Triclinic Sr4MgZnAl2In4 from first principles

This crystal was derived from Sr2MgIn3 (Cm; itself a constructed crystal) by replacing 33.3% of the In by Al in an ordered pattern, then replacing 50% of the Mg by Zn in an ordered pattern.

We optimised the atoms and lattice with plane-wave r2SCAN. For comparison we relaxed it with the hybrid HSE06 and PBEsol.

Computing times, on virtual CPUs of a shared AMD EPYC server
Method | k-points | One run
r2SCAN | 5×5×4 | 3.3 min on 1 CPU
PBEsol | 5×5×4 | 2.1 min on 1 CPU
r2SCAN+D3(BJ) | 5×5×4 | 2.3 min on 1 CPU
HSE06 | 5×5×4 | 3.7 min on 6 CPUs
HISS | 5×5×4 | 4.3 min on 6 CPUs
One run is the wall time to compute the 12-atom cell from scratch, at fixed geometry with those k-points, plus any analysis of its bands, orbitals and charges, which differs between methods.

HSE06 tends to make a metal's bands too wide and its moments too large, so a GGA is often nearer to measurement. The density of states is a broadened average over interpolated bands, and can be 20% or more from the value at the Fermi level itself.

The crystal is triclinic (P1). Its primitive cell in POSCAR format:
Sr4MgZnAl2In4
1.0
-2.4558 4.0151 -4.2476
2.453 -4.0784 -4.1844
-7.3634 -4.0163 4.2442
Zn Mg Sr Al In
1 1 4 2 4
Direct
0.4594 0.2084 0.915
0.9671 0.2063 0.4141
0.998 0.007 0.0001
0.4981 0.9998 0.504
0.8333 0.588 0.2431
0.3461 0.5994 0.7584
0.2911 0.5644 0.0892
0.7896 0.584 0.5999
0.8523 0.4049 0.8484
0.3666 0.4063 0.3493
0.0604 0.0085 0.6568
0.5471 0.0071 0.1468

At 0 K, r2SCAN finds no imaginary vibration at the zone centre. Its r2SCAN energy of mixing from Sr2MgAlIn2 and Sr2ZnAlIn2 in the Cm structure is +3 meV/atom.

Property | r2SCAN | HSE06 | PBEsol
Formation energy (eV/atom) | −0.440 | −0.389 | −0.371
Volume per atom (Å³) | 27.92 | 28.15 | 26.99
Bulk modulus (GPa) | n/a | n/a | 41
Density of states within 0.4 eV of E_F (states/eV per atom) | 0.37 | 0.34 | 0.43
Shear modulus (GPa) | n/a | n/a | 27
Debye temperature from elasticity (K) | n/a | n/a | 259

It has no band gap in r2SCAN. It has none in HSE06 or HISS either.